Relaxed structures from a DFT study of Si3N4 (P63/m); β-Si3N4-type structure, in compression along [2-1-10]

They can include metastable forms, forms that only their symmetry keeps from distorting, and reference structures, such as a clean host or a free molecule. Many lattices were held, and may come from another functional.

The crystal (Si3N4), relaxed in r2SCAN with its compressive strain held at 0.8% and its other strains free:
{"group": "P2_1/m", "cell": {"a": 7.543, "b": 2.907, "c": 7.607, "beta": 119.72}, "sites": [["N", "2e", 0.0306, 0.25, 0.701], ["N", "2e", 0.3006, 0.25, 0.3325], ["N", "2e", 0.3286, 0.75, 0.0312], ["N", "2e", 0.3338, 0.75, 0.6678], ["Si", "2e", 0.1746, 0.75, 0.7701], ["Si", "2e", 0.2324, 0.75, 0.4083], ["Si", "2e", 0.405, 0.25, 0.1749]]}

The crystal (Si3N4), relaxed in r2SCAN with its compressive strain held at 2% and its other strains free:
{"group": "P2_1/m", "cell": {"a": 7.451, "b": 2.912, "c": 7.613, "beta": 119.29}, "sites": [["N", "2e", 0.0296, 0.25, 0.7012], ["N", "2e", 0.303, 0.25, 0.3359], ["N", "2e", 0.3259, 0.75, 0.0314], ["N", "2e", 0.3344, 0.75, 0.6696], ["Si", "2e", 0.1732, 0.75, 0.7715], ["Si", "2e", 0.2353, 0.75, 0.4118], ["Si", "2e", 0.4033, 0.25, 0.1743]]}

The crystal (Si3N4), relaxed in r2SCAN with its compressive strain held at 4% and its other strains free:
{"group": "P2_1/m", "cell": {"a": 7.299, "b": 2.92, "c": 7.62, "beta": 118.54}, "sites": [["N", "2e", 0.0277, 0.25, 0.7019], ["N", "2e", 0.3072, 0.25, 0.3418], ["N", "2e", 0.321, 0.75, 0.032], ["N", "2e", 0.3354, 0.75, 0.6729], ["Si", "2e", 0.1706, 0.75, 0.7739], ["Si", "2e", 0.2401, 0.75, 0.4179], ["Si", "2e", 0.4004, 0.25, 0.1734]]}

The crystal (Si3N4), relaxed in r2SCAN with its compressive strain held at 6% and its other strains free:
{"group": "P2_1/m", "cell": {"a": 7.147, "b": 2.929, "c": 7.629, "beta": 117.78}, "sites": [["N", "2e", 0.0255, 0.25, 0.7032], ["N", "2e", 0.3119, 0.25, 0.3486], ["N", "2e", 0.3157, 0.75, 0.033], ["N", "2e", 0.3361, 0.75, 0.6766], ["Si", "2e", 0.1675, 0.75, 0.7769], ["Si", "2e", 0.2451, 0.75, 0.4244], ["Si", "2e", 0.3973, 0.25, 0.173]]}

The crystal (Si3N4), relaxed in r2SCAN with its compressive strain held at 8% and its other strains free:
{"group": "P2_1/m", "cell": {"a": 6.995, "b": 2.94, "c": 7.635, "beta": 117.02}, "sites": [["N", "2e", 0.1636, 0.25, 0.3196], ["N", "2e", 0.1834, 0.75, 0.6448], ["N", "2e", 0.1898, 0.25, 0.9655], ["N", "2e", 0.4773, 0.75, 0.2948], ["Si", "2e", 0.1059, 0.75, 0.827], ["Si", "2e", 0.2499, 0.25, 0.569], ["Si", "2e", 0.3362, 0.25, 0.2198]]}

The crystal (Si3N4), relaxed in r2SCAN with its compressive strain held at 10% and its other strains free:
{"group": "P2_1/m", "cell": {"a": 6.843, "b": 2.953, "c": 7.643, "beta": 116.35}, "sites": [["N", "2e", 0.0196, 0.25, 0.708], ["N", "2e", 0.3044, 0.75, 0.0361], ["N", "2e", 0.3213, 0.25, 0.3613], ["N", "2e", 0.3363, 0.75, 0.6839], ["Si", "2e", 0.1596, 0.75, 0.7834], ["Si", "2e", 0.2552, 0.75, 0.4369], ["Si", "2e", 0.3907, 0.25, 0.1728]]}

The crystal (Si3N4), relaxed in r2SCAN with its compressive strain held at 12% and its other strains free:
{"group": "P2_1/m", "cell": {"a": 6.691, "b": 2.968, "c": 7.653, "beta": 115.68}, "sites": [["N", "2e", 0.0157, 0.25, 0.7116], ["N", "2e", 0.299, 0.75, 0.0383], ["N", "2e", 0.3267, 0.25, 0.3677], ["N", "2e", 0.3352, 0.75, 0.6874], ["Si", "2e", 0.1547, 0.75, 0.7872], ["Si", "2e", 0.2609, 0.75, 0.4433], ["Si", "2e", 0.3877, 0.25, 0.1731]]}

The crystal (Si3N4), relaxed in r2SCAN with its compressive strain held at 14% and its other strains free:
{"group": "P2_1/m", "cell": {"a": 6.539, "b": 2.985, "c": 7.664, "beta": 115.07}, "sites": [["N", "2e", 0.1418, 0.75, 0.3099], ["N", "2e", 0.2063, 0.75, 0.7153], ["N", "2e", 0.2451, 0.25, 0.0396], ["N", "2e", 0.4613, 0.25, 0.6264], ["Si", "2e", 0.142, 0.25, 0.7897], ["Si", "2e", 0.2866, 0.75, 0.1724], ["Si", "2e", 0.3201, 0.75, 0.55]]}

The crystal (Si3N4), relaxed in r2SCAN with its compressive strain held at 16% and its other strains free:
{"group": "P2_1/m", "cell": {"a": 6.387, "b": 3.002, "c": 7.61, "beta": 113.37}, "sites": [["N", "2e", 0.1325, 0.75, 0.8065], ["N", "2e", 0.2201, 0.75, 0.2156], ["N", "2e", 0.2501, 0.25, 0.5385], ["N", "2e", 0.4719, 0.25, 0.1203], ["Si", "2e", 0.1533, 0.25, 0.2891], ["Si", "2e", 0.2845, 0.75, 0.6689], ["Si", "2e", 0.3283, 0.75, 0.0387]]}

The crystal (Si3N4), relaxed in r2SCAN with its compressive strain held at 15% and its other strains free, with forces of up to 0.10 eV/Å left:
{"group": "P2_1/m", "cell": {"a": 6.463, "b": 2.992, "c": 7.612, "beta": 113.84}, "sites": [["N", "2e", 0.0301, 0.75, 0.3776], ["N", "2e", 0.2486, 0.75, 0.963], ["N", "2e", 0.2879, 0.25, 0.2895], ["N", "2e", 0.3641, 0.25, 0.6948], ["Si", "2e", 0.1736, 0.25, 0.46], ["Si", "2e", 0.2135, 0.25, 0.8318], ["Si", "2e", 0.3522, 0.75, 0.2135]]}

The crystal (Si3N4), relaxed in r2SCAN with its compressive strain held at 14.5% and its other strains free:
{"group": "P2_1/m", "cell": {"a": 6.501, "b": 2.988, "c": 7.631, "beta": 114.38}, "sites": [["N", "2e", 0.0333, 0.75, 0.3763], ["N", "2e", 0.2512, 0.75, 0.9622], ["N", "2e", 0.2905, 0.25, 0.288], ["N", "2e", 0.3617, 0.25, 0.693], ["Si", "2e", 0.1759, 0.25, 0.4558], ["Si", "2e", 0.2136, 0.25, 0.8302], ["Si", "2e", 0.3548, 0.75, 0.2126]]}

The crystal (Si3N4), relaxed in r2SCAN with its compressive strain held at 14.25% and its other strains free:
{"group": "P2_1/m", "cell": {"a": 6.52, "b": 2.987, "c": 7.659, "beta": 114.91}, "sites": [["N", "2e", 0.0377, 0.75, 0.3746], ["N", "2e", 0.2542, 0.75, 0.9605], ["N", "2e", 0.292, 0.25, 0.2847], ["N", "2e", 0.3594, 0.25, 0.6907], ["Si", "2e", 0.179, 0.25, 0.4514], ["Si", "2e", 0.2136, 0.25, 0.828], ["Si", "2e", 0.3565, 0.75, 0.2103]]}

The crystal (Si3N4), relaxed in r2SCAN with its compressive strain held at 14.75% and its other strains free:
{"group": "P2_1/m", "cell": {"a": 6.482, "b": 2.988, "c": 7.605, "beta": 114.02}, "sites": [["N", "2e", 0.0323, 0.75, 0.378], ["N", "2e", 0.2455, 0.75, 0.9641], ["N", "2e", 0.2933, 0.25, 0.2935], ["N", "2e", 0.3624, 0.25, 0.697], ["Si", "2e", 0.1747, 0.25, 0.4603], ["Si", "2e", 0.2108, 0.25, 0.8325], ["Si", "2e", 0.3546, 0.75, 0.2152]]}

The crystal (Si3N4), relaxed in r2SCAN with its compressive strain held at 15.5% and its other strains free:
{"group": "P2_1/m", "cell": {"a": 6.425, "b": 2.995, "c": 7.588, "beta": 113.4}, "sites": [["N", "2e", 0.1363, 0.75, 0.3], ["N", "2e", 0.2064, 0.75, 0.7035], ["N", "2e", 0.2601, 0.25, 0.0349], ["N", "2e", 0.4691, 0.25, 0.6204], ["Si", "2e", 0.1475, 0.25, 0.7837], ["Si", "2e", 0.2918, 0.75, 0.1657], ["Si", "2e", 0.3263, 0.75, 0.5352]]}

The crystal (Si3N4), relaxed in r2SCAN with its compressive strain held at 15.25% and its other strains free:
{"group": "P2_1/m", "cell": {"a": 6.444, "b": 2.993, "c": 7.598, "beta": 113.66}, "sites": [["N", "2e", 0.031, 0.75, 0.3788], ["N", "2e", 0.2436, 0.75, 0.9643], ["N", "2e", 0.2918, 0.25, 0.2937], ["N", "2e", 0.3636, 0.25, 0.6978], ["Si", "2e", 0.1737, 0.25, 0.4623], ["Si", "2e", 0.2103, 0.25, 0.8332], ["Si", "2e", 0.3527, 0.75, 0.2152]]}

The crystal (Si3N4), relaxed in r2SCAN with its compressive strain held at 15.75% and its other strains free:
{"group": "P2_1/m", "cell": {"a": 6.406, "b": 2.998, "c": 7.582, "beta": 113.25}, "sites": [["N", "2e", 0.03, 0.75, 0.38], ["N", "2e", 0.2398, 0.75, 0.9649], ["N", "2e", 0.2917, 0.25, 0.2956], ["N", "2e", 0.3647, 0.25, 0.7001], ["Si", "2e", 0.1732, 0.25, 0.4657], ["Si", "2e", 0.2085, 0.25, 0.8345], ["Si", "2e", 0.3512, 0.75, 0.2159]]}

The crystal (Si3N4), relaxed in r2SCAN with its compressive strain held at 18% and its other strains free:
{"group": "P2_1/m", "cell": {"a": 6.235, "b": 3.025, "c": 7.622, "beta": 112.63}, "sites": [["N", "2e", 0.1245, 0.75, 0.8166], ["N", "2e", 0.2381, 0.25, 0.5449], ["N", "2e", 0.2433, 0.75, 0.2364], ["N", "2e", 0.475, 0.25, 0.1188], ["Si", "2e", 0.1655, 0.25, 0.2992], ["Si", "2e", 0.2762, 0.75, 0.674], ["Si", "2e", 0.3304, 0.75, 0.0435]]}

The crystal (Si3N4), relaxed in r2SCAN with its compressive strain held at 17% and its other strains free:
{"group": "P2_1/m", "cell": {"a": 6.311, "b": 3.013, "c": 7.614, "beta": 112.99}, "sites": [["N", "2e", 0.0276, 0.75, 0.3812], ["N", "2e", 0.2505, 0.75, 0.9593], ["N", "2e", 0.2726, 0.25, 0.2786], ["N", "2e", 0.3703, 0.25, 0.6915], ["Si", "2e", 0.1716, 0.25, 0.4612], ["Si", "2e", 0.2162, 0.25, 0.8296], ["Si", "2e", 0.3415, 0.75, 0.2074]]}

The crystal (Si3N4), relaxed in r2SCAN with its compressive strain held at 16.5% and its other strains free:
{"group": "P2_1/m", "cell": {"a": 6.349, "b": 3.005, "c": 7.599, "beta": 113.04}, "sites": [["N", "2e", 0.0292, 0.75, 0.381], ["N", "2e", 0.2426, 0.75, 0.9627], ["N", "2e", 0.2842, 0.25, 0.2893], ["N", "2e", 0.3669, 0.25, 0.6974], ["Si", "2e", 0.1725, 0.25, 0.4648], ["Si", "2e", 0.2104, 0.25, 0.8327], ["Si", "2e", 0.3468, 0.75, 0.2125]]}

The crystal (Si3N4), relaxed in r2SCAN with its compressive strain held at 16.25% and its other strains free:
{"group": "P2_1/m", "cell": {"a": 6.368, "b": 3.002, "c": 7.593, "beta": 113.11}, "sites": [["N", "2e", 0.0298, 0.75, 0.3807], ["N", "2e", 0.2407, 0.75, 0.9638], ["N", "2e", 0.288, 0.25, 0.2925], ["N", "2e", 0.3658, 0.25, 0.699], ["Si", "2e", 0.1729, 0.25, 0.4655], ["Si", "2e", 0.2089, 0.25, 0.8336], ["Si", "2e", 0.3487, 0.75, 0.2141]]}

The crystal (Si3N4), relaxed in r2SCAN with its compressive strain held at 20% and its other strains free:
{"group": "P2_1/m", "cell": {"a": 6.083, "b": 3.053, "c": 7.585, "beta": 112.07}, "sites": [["N", "2e", 0.0245, 0.75, 0.3816], ["N", "2e", 0.2378, 0.25, 0.2446], ["N", "2e", 0.2729, 0.75, 0.9494], ["N", "2e", 0.3849, 0.25, 0.6741], ["Si", "2e", 0.1698, 0.25, 0.4507], ["Si", "2e", 0.2328, 0.25, 0.8217], ["Si", "2e", 0.3232, 0.75, 0.1911]]}

The crystal (Si3N4), relaxed in r2SCAN with its compressive strain held at 19% and its other strains free:
{"group": "P2_1/m", "cell": {"a": 6.159, "b": 3.039, "c": 7.609, "beta": 112.48}, "sites": [["N", "2e", 0.0243, 0.75, 0.3815], ["N", "2e", 0.2449, 0.25, 0.2526], ["N", "2e", 0.2686, 0.75, 0.9521], ["N", "2e", 0.3808, 0.25, 0.6783], ["Si", "2e", 0.1694, 0.25, 0.4531], ["Si", "2e", 0.2293, 0.25, 0.8236], ["Si", "2e", 0.3277, 0.75, 0.1952]]}

The crystal (Si3N4), relaxed in r2SCAN with its compressive strain held at 18.5% and its other strains free:
{"group": "P2_1/m", "cell": {"a": 6.197, "b": 3.032, "c": 7.615, "beta": 112.57}, "sites": [["N", "2e", 0.0251, 0.75, 0.3814], ["N", "2e", 0.2517, 0.25, 0.2591], ["N", "2e", 0.2636, 0.75, 0.9539], ["N", "2e", 0.3779, 0.25, 0.6819], ["Si", "2e", 0.1699, 0.25, 0.4553], ["Si", "2e", 0.2256, 0.25, 0.8251], ["Si", "2e", 0.3312, 0.75, 0.1982]]}

The crystal (Si3N4), relaxed in r2SCAN with its compressive strain held at 22% and its other strains free:
{"group": "P2_1/m", "cell": {"a": 5.931, "b": 3.083, "c": 7.548, "beta": 111.38}, "sites": [["N", "2e", 0.0266, 0.75, 0.8823], ["N", "2e", 0.2259, 0.25, 0.7315], ["N", "2e", 0.2796, 0.75, 0.445], ["N", "2e", 0.3924, 0.25, 0.168], ["Si", "2e", 0.1713, 0.25, 0.9471], ["Si", "2e", 0.2375, 0.25, 0.3189], ["Si", "2e", 0.3143, 0.75, 0.684]]}

The crystal (Si3N4), relaxed in r2SCAN with its compressive strain held at 24% and its other strains free:
{"group": "P2_1/m", "cell": {"a": 5.779, "b": 3.117, "c": 7.497, "beta": 110.58}, "sites": [["N", "2e", 0.0295, 0.75, 0.3825], ["N", "2e", 0.2163, 0.25, 0.2198], ["N", "2e", 0.2864, 0.75, 0.941], ["N", "2e", 0.4002, 0.25, 0.6624], ["Si", "2e", 0.1732, 0.25, 0.4434], ["Si", "2e", 0.2415, 0.25, 0.8166], ["Si", "2e", 0.3064, 0.75, 0.1778]]}

The crystal (Si3N4), relaxed in r2SCAN with its compressive strain held at 26% and its other strains free:
{"group": "P2_1/m", "cell": {"a": 5.627, "b": 3.156, "c": 7.441, "beta": 109.91}, "sites": [["N", "2e", 0.0343, 0.75, 0.3823], ["N", "2e", 0.2104, 0.25, 0.2103], ["N", "2e", 0.2924, 0.75, 0.9373], ["N", "2e", 0.4081, 0.25, 0.6576], ["Si", "2e", 0.1769, 0.25, 0.44], ["Si", "2e", 0.2455, 0.25, 0.815], ["Si", "2e", 0.2986, 0.75, 0.1727]]}

The crystal (Si3N4), relaxed in r2SCAN with its compressive strain held at 26.5% and its other strains free:
{"group": "P2_1/m", "cell": {"a": 5.589, "b": 3.168, "c": 7.419, "beta": 109.72}, "sites": [["N", "2e", 0.0895, 0.75, 0.8433], ["N", "2e", 0.2062, 0.25, 0.563], ["N", "2e", 0.2913, 0.75, 0.2918], ["N", "2e", 0.4654, 0.25, 0.1182], ["Si", "2e", 0.2043, 0.25, 0.328], ["Si", "2e", 0.2523, 0.75, 0.6845], ["Si", "2e", 0.3228, 0.75, 0.0605]]}

The crystal (Si3N4), relaxed in r2SCAN with its compressive strain held at 26% and its other strains free:
{"group": "P2_1/m", "cell": {"a": 5.627, "b": 3.486, "c": 6.492, "beta": 109.47}, "sites": [["N", "2e", 0.0267, 0.25, 0.8673], ["N", "2e", 0.2168, 0.75, 0.6533], ["N", "2e", 0.2822, 0.25, 0.3313], ["N", "2e", 0.4059, 0.75, 0.0721], ["Si", "2e", 0.092, 0.75, 0.8783], ["Si", "2e", 0.2088, 0.75, 0.3942], ["Si", "2e", 0.4774, 0.25, 0.1629]]}

The crystal (Si3N4), relaxed in r2SCAN with its compressive strain held at 25% and its other strains free:
{"group": "P2_1/m", "cell": {"a": 5.703, "b": 3.135, "c": 7.476, "beta": 110.3}, "sites": [["N", "2e", 0.0962, 0.75, 0.8395], ["N", "2e", 0.2115, 0.25, 0.561], ["N", "2e", 0.2862, 0.75, 0.2846], ["N", "2e", 0.4675, 0.25, 0.1172], ["Si", "2e", 0.1974, 0.25, 0.3249], ["Si", "2e", 0.2574, 0.75, 0.6844], ["Si", "2e", 0.3245, 0.75, 0.058]]}

The crystal (Si3N4), relaxed in r2SCAN with its compressive strain held at 25.5% and its other strains free:
{"group": "P2_1/m", "cell": {"a": 5.665, "b": 3.146, "c": 7.461, "beta": 110.13}, "sites": [["N", "2e", 0.0332, 0.75, 0.3822], ["N", "2e", 0.2123, 0.25, 0.2129], ["N", "2e", 0.2903, 0.75, 0.9382], ["N", "2e", 0.4058, 0.25, 0.6589], ["Si", "2e", 0.1763, 0.25, 0.4411], ["Si", "2e", 0.2446, 0.25, 0.8155], ["Si", "2e", 0.3002, 0.75, 0.1738]]}

The crystal (Si3N4), relaxed in r2SCAN with its compressive strain held at 17.5% and its other strains free:
{"group": "P2_1/m", "cell": {"a": 6.273, "b": 3.018, "c": 7.62, "beta": 112.77}, "sites": [["N", "2e", 0.0269, 0.75, 0.3815], ["N", "2e", 0.2529, 0.75, 0.9581], ["N", "2e", 0.2675, 0.25, 0.2741], ["N", "2e", 0.372, 0.25, 0.6896], ["Si", "2e", 0.1712, 0.25, 0.4604], ["Si", "2e", 0.2178, 0.25, 0.8286], ["Si", "2e", 0.339, 0.75, 0.2053]]}

The crystal (Si3N4), relaxed in PBEsol with its compressive strain held at 0.8% and its other strains free:
{"group": "P2_1/m", "cell": {"a": 7.568, "b": 2.914, "c": 7.633, "beta": 119.71}, "sites": [["N", "2e", 0.1662, 0.25, 0.3321], ["N", "2e", 0.1717, 0.25, 0.9704], ["N", "2e", 0.1979, 0.75, 0.6678], ["N", "2e", 0.4712, 0.75, 0.3003], ["Si", "2e", 0.0947, 0.75, 0.8266], ["Si", "2e", 0.2655, 0.25, 0.5912], ["Si", "2e", 0.327, 0.25, 0.2316]]}

The crystal (Si3N4), relaxed in PBEsol with its compressive strain held at 2% and its other strains free:
{"group": "P2_1/m", "cell": {"a": 7.476, "b": 2.919, "c": 7.64, "beta": 119.28}, "sites": [["N", "2e", 0.1656, 0.25, 0.3303], ["N", "2e", 0.1744, 0.25, 0.9702], ["N", "2e", 0.1953, 0.75, 0.6642], ["N", "2e", 0.4723, 0.75, 0.3001], ["Si", "2e", 0.0962, 0.75, 0.8273], ["Si", "2e", 0.2625, 0.25, 0.5876], ["Si", "2e", 0.3284, 0.25, 0.2303]]}

The crystal (Si3N4), relaxed in PBEsol with its compressive strain held at 4% and its other strains free:
{"group": "P2_1/m", "cell": {"a": 7.324, "b": 2.928, "c": 7.65, "beta": 118.54}, "sites": [["N", "2e", 0.1648, 0.25, 0.3268], ["N", "2e", 0.1795, 0.25, 0.9696], ["N", "2e", 0.1905, 0.75, 0.6578], ["N", "2e", 0.4745, 0.75, 0.2992], ["Si", "2e", 0.0991, 0.75, 0.8282], ["Si", "2e", 0.2572, 0.25, 0.5812], ["Si", "2e", 0.3314, 0.25, 0.2277]]}

The crystal (Si3N4), relaxed in PBEsol with its compressive strain held at 6% and its other strains free:
{"group": "P2_1/m", "cell": {"a": 7.171, "b": 2.938, "c": 7.658, "beta": 117.81}, "sites": [["N", "2e", 0.0229, 0.25, 0.7024], ["N", "2e", 0.3146, 0.25, 0.3487], ["N", "2e", 0.315, 0.75, 0.0314], ["N", "2e", 0.3357, 0.75, 0.6768], ["Si", "2e", 0.1651, 0.75, 0.7752], ["Si", "2e", 0.2483, 0.75, 0.4253], ["Si", "2e", 0.3978, 0.25, 0.1712]]}

The crystal (Si3N4), relaxed in PBEsol with its compressive strain held at 8% and its other strains free:
{"group": "P2_1/m", "cell": {"a": 7.019, "b": 2.949, "c": 7.668, "beta": 117.06}, "sites": [["N", "2e", 0.1641, 0.25, 0.3189], ["N", "2e", 0.18, 0.75, 0.6441], ["N", "2e", 0.1909, 0.25, 0.967], ["N", "2e", 0.4802, 0.75, 0.2956], ["Si", "2e", 0.1056, 0.75, 0.8289], ["Si", "2e", 0.2459, 0.25, 0.5675], ["Si", "2e", 0.339, 0.25, 0.2214]]}

The crystal (Si3N4), relaxed in PBEsol with its compressive strain held at 10% and its other strains free:
{"group": "P2_1/m", "cell": {"a": 6.866, "b": 2.963, "c": 7.678, "beta": 116.39}, "sites": [["N", "2e", 0.1643, 0.25, 0.3148], ["N", "2e", 0.1747, 0.75, 0.6375], ["N", "2e", 0.197, 0.25, 0.965], ["N", "2e", 0.484, 0.75, 0.2931], ["Si", "2e", 0.1091, 0.75, 0.829], ["Si", "2e", 0.2399, 0.25, 0.5606], ["Si", "2e", 0.3435, 0.25, 0.2177]]}

The crystal (Si3N4), relaxed in PBEsol with its compressive strain held at 14% and its other strains free:
{"group": "P2_1/m", "cell": {"a": 6.561, "b": 2.992, "c": 7.619, "beta": 113.88}, "sites": [["N", "2e", 0.025, 0.75, 0.3764], ["N", "2e", 0.2497, 0.75, 0.9665], ["N", "2e", 0.2897, 0.25, 0.2954], ["N", "2e", 0.3646, 0.25, 0.6964], ["Si", "2e", 0.1698, 0.25, 0.4623], ["Si", "2e", 0.2165, 0.25, 0.8351], ["Si", "2e", 0.3541, 0.75, 0.2182]]}

The crystal (Si3N4), relaxed in PBEsol with its compressive strain held at 13% and its other strains free:
{"group": "P2_1/m", "cell": {"a": 6.637, "b": 2.984, "c": 7.627, "beta": 114.49}, "sites": [["N", "2e", 0.028, 0.75, 0.3742], ["N", "2e", 0.251, 0.75, 0.967], ["N", "2e", 0.2962, 0.25, 0.2979], ["N", "2e", 0.3612, 0.25, 0.696], ["Si", "2e", 0.1718, 0.25, 0.4588], ["Si", "2e", 0.2156, 0.25, 0.8347], ["Si", "2e", 0.3592, 0.75, 0.2196]]}

The crystal (Si3N4), relaxed in PBEsol with its compressive strain held at 12% and its other strains free:
{"group": "P2_1/m", "cell": {"a": 6.713, "b": 2.978, "c": 7.683, "beta": 115.68}, "sites": [["N", "2e", 0.0356, 0.75, 0.3693], ["N", "2e", 0.2592, 0.75, 0.9643], ["N", "2e", 0.3012, 0.25, 0.2921], ["N", "2e", 0.3552, 0.25, 0.6899], ["Si", "2e", 0.1777, 0.25, 0.4479], ["Si", "2e", 0.2168, 0.25, 0.8303], ["Si", "2e", 0.3651, 0.75, 0.2161]]}

The crystal (Si3N4), relaxed in RPBE with its compressive strain held at 0.8% and its other strains free:
{"group": "P2_1/m", "cell": {"a": 7.635, "b": 2.941, "c": 7.7, "beta": 119.72}, "sites": [["N", "2e", 0.166, 0.75, 0.3322], ["N", "2e", 0.1708, 0.75, 0.7016], ["N", "2e", 0.2031, 0.25, 0.0314], ["N", "2e", 0.468, 0.25, 0.668], ["Si", "2e", 0.0956, 0.25, 0.7704], ["Si", "2e", 0.27, 0.75, 0.175], ["Si", "2e", 0.3241, 0.75, 0.5918]]}

The crystal (Si3N4), relaxed in RPBE with its compressive strain held at 2% and its other strains free:
{"group": "P2_1/m", "cell": {"a": 7.542, "b": 2.945, "c": 7.706, "beta": 119.29}, "sites": [["N", "2e", 0.0297, 0.25, 0.7018], ["N", "2e", 0.3025, 0.25, 0.3354], ["N", "2e", 0.3258, 0.75, 0.0315], ["N", "2e", 0.3343, 0.75, 0.6695], ["Si", "2e", 0.1734, 0.75, 0.7717], ["Si", "2e", 0.2351, 0.75, 0.4116], ["Si", "2e", 0.4035, 0.25, 0.1744]]}

The crystal (Si3N4), relaxed in RPBE with its compressive strain held at 4% and its other strains free:
{"group": "P2_1/m", "cell": {"a": 7.389, "b": 2.954, "c": 7.714, "beta": 118.56}, "sites": [["N", "2e", 0.0278, 0.25, 0.7028], ["N", "2e", 0.307, 0.25, 0.3415], ["N", "2e", 0.3211, 0.75, 0.032], ["N", "2e", 0.3351, 0.75, 0.6726], ["Si", "2e", 0.1708, 0.75, 0.7741], ["Si", "2e", 0.24, 0.75, 0.4176], ["Si", "2e", 0.4008, 0.25, 0.1736]]}

The crystal (Si3N4), relaxed in RPBE with its compressive strain held at 6% and its other strains free:
{"group": "P2_1/m", "cell": {"a": 7.235, "b": 2.964, "c": 7.72, "beta": 117.83}, "sites": [["N", "2e", 0.0254, 0.25, 0.7045], ["N", "2e", 0.3118, 0.25, 0.3478], ["N", "2e", 0.316, 0.75, 0.033], ["N", "2e", 0.3355, 0.75, 0.6759], ["Si", "2e", 0.1675, 0.75, 0.7769], ["Si", "2e", 0.245, 0.75, 0.4237], ["Si", "2e", 0.398, 0.25, 0.173]]}

The crystal (Si3N4), relaxed in RPBE with its compressive strain held at 8% and its other strains free:
{"group": "P2_1/m", "cell": {"a": 7.081, "b": 2.975, "c": 7.729, "beta": 117.09}, "sites": [["N", "2e", 0.0226, 0.25, 0.7066], ["N", "2e", 0.3106, 0.75, 0.0345], ["N", "2e", 0.317, 0.25, 0.3548], ["N", "2e", 0.3357, 0.75, 0.6797], ["Si", "2e", 0.1638, 0.75, 0.7802], ["Si", "2e", 0.2504, 0.75, 0.4304], ["Si", "2e", 0.395, 0.25, 0.1729]]}

The crystal (Si3N4), relaxed in RPBE with its compressive strain held at 10% and its other strains free:
{"group": "P2_1/m", "cell": {"a": 6.927, "b": 2.988, "c": 7.736, "beta": 116.4}, "sites": [["N", "2e", 0.0192, 0.25, 0.7091], ["N", "2e", 0.3054, 0.75, 0.0363], ["N", "2e", 0.3218, 0.25, 0.3609], ["N", "2e", 0.3353, 0.75, 0.6833], ["Si", "2e", 0.1595, 0.75, 0.7837], ["Si", "2e", 0.2557, 0.75, 0.4366], ["Si", "2e", 0.3919, 0.25, 0.1728]]}

The crystal (Si3N4), relaxed in RPBE with its compressive strain held at 12% and its other strains free:
{"group": "P2_1/m", "cell": {"a": 6.773, "b": 3.004, "c": 7.752, "beta": 115.84}, "sites": [["N", "2e", 0.0148, 0.25, 0.7126], ["N", "2e", 0.3001, 0.75, 0.038], ["N", "2e", 0.3278, 0.25, 0.3673], ["N", "2e", 0.3339, 0.75, 0.6865], ["Si", "2e", 0.1542, 0.75, 0.7869], ["Si", "2e", 0.2621, 0.75, 0.4429], ["Si", "2e", 0.3891, 0.25, 0.1728]]}

The crystal (Si3N4), relaxed in RPBE with its compressive strain held at 14% and its other strains free:
{"group": "P2_1/m", "cell": {"a": 6.619, "b": 3.021, "c": 7.748, "beta": 114.98}, "sites": [["N", "2e", 0.1413, 0.75, 0.3107], ["N", "2e", 0.2082, 0.75, 0.7163], ["N", "2e", 0.2439, 0.25, 0.0394], ["N", "2e", 0.4627, 0.25, 0.6265], ["Si", "2e", 0.1424, 0.25, 0.7896], ["Si", "2e", 0.2851, 0.75, 0.1723], ["Si", "2e", 0.3213, 0.75, 0.5502]]}

The crystal (Si3N4), relaxed in RPBE with its compressive strain held at 16% and its other strains free:
{"group": "P2_1/m", "cell": {"a": 6.465, "b": 3.038, "c": 7.69, "beta": 113.19}, "sites": [["N", "2e", 0.0258, 0.75, 0.3793], ["N", "2e", 0.2519, 0.75, 0.9619], ["N", "2e", 0.2776, 0.25, 0.2834], ["N", "2e", 0.3683, 0.25, 0.6922], ["Si", "2e", 0.1701, 0.25, 0.461], ["Si", "2e", 0.2177, 0.25, 0.8313], ["Si", "2e", 0.3462, 0.75, 0.2111]]}

The crystal (Si3N4), relaxed in RPBE with its compressive strain held at 15% and its other strains free:
{"group": "P2_1/m", "cell": {"a": 6.542, "b": 3.028, "c": 7.695, "beta": 113.69}, "sites": [["N", "2e", 0.0275, 0.75, 0.3773], ["N", "2e", 0.2515, 0.75, 0.9631], ["N", "2e", 0.2843, 0.25, 0.2874], ["N", "2e", 0.3651, 0.25, 0.693], ["Si", "2e", 0.1717, 0.25, 0.4593], ["Si", "2e", 0.2163, 0.25, 0.8318], ["Si", "2e", 0.3513, 0.75, 0.2132]]}

The crystal (Si3N4), relaxed in RPBE with its compressive strain held at 14.5% and its other strains free:
{"group": "P2_1/m", "cell": {"a": 6.58, "b": 3.023, "c": 7.698, "beta": 114.0}, "sites": [["N", "2e", 0.0283, 0.75, 0.3766], ["N", "2e", 0.2526, 0.75, 0.9633], ["N", "2e", 0.2865, 0.25, 0.2881], ["N", "2e", 0.3639, 0.25, 0.6926], ["Si", "2e", 0.1721, 0.25, 0.4576], ["Si", "2e", 0.2164, 0.25, 0.8313], ["Si", "2e", 0.3533, 0.75, 0.2137]]}

The crystal (Si3N4), relaxed in RPBE with its compressive strain held at 13.52% and its other strains free:
{"group": "P2_1/m", "cell": {"a": 6.656, "b": 3.017, "c": 7.747, "beta": 115.16}, "sites": [["N", "2e", 0.0371, 0.75, 0.3718], ["N", "2e", 0.2578, 0.75, 0.9612], ["N", "2e", 0.294, 0.25, 0.2849], ["N", "2e", 0.3575, 0.25, 0.6886], ["Si", "2e", 0.1785, 0.25, 0.4484], ["Si", "2e", 0.2157, 0.25, 0.8279], ["Si", "2e", 0.3599, 0.75, 0.2113]]}

The crystal (Si3N4), relaxed in RPBE with its compressive strain held at 14.75% and its other strains free:
{"group": "P2_1/m", "cell": {"a": 6.561, "b": 3.025, "c": 7.68, "beta": 113.64}, "sites": [["N", "2e", 0.0276, 0.75, 0.3774], ["N", "2e", 0.2491, 0.75, 0.9646], ["N", "2e", 0.2889, 0.25, 0.292], ["N", "2e", 0.3642, 0.25, 0.6949], ["Si", "2e", 0.1715, 0.25, 0.4605], ["Si", "2e", 0.2144, 0.25, 0.8329], ["Si", "2e", 0.3532, 0.75, 0.2154]]}
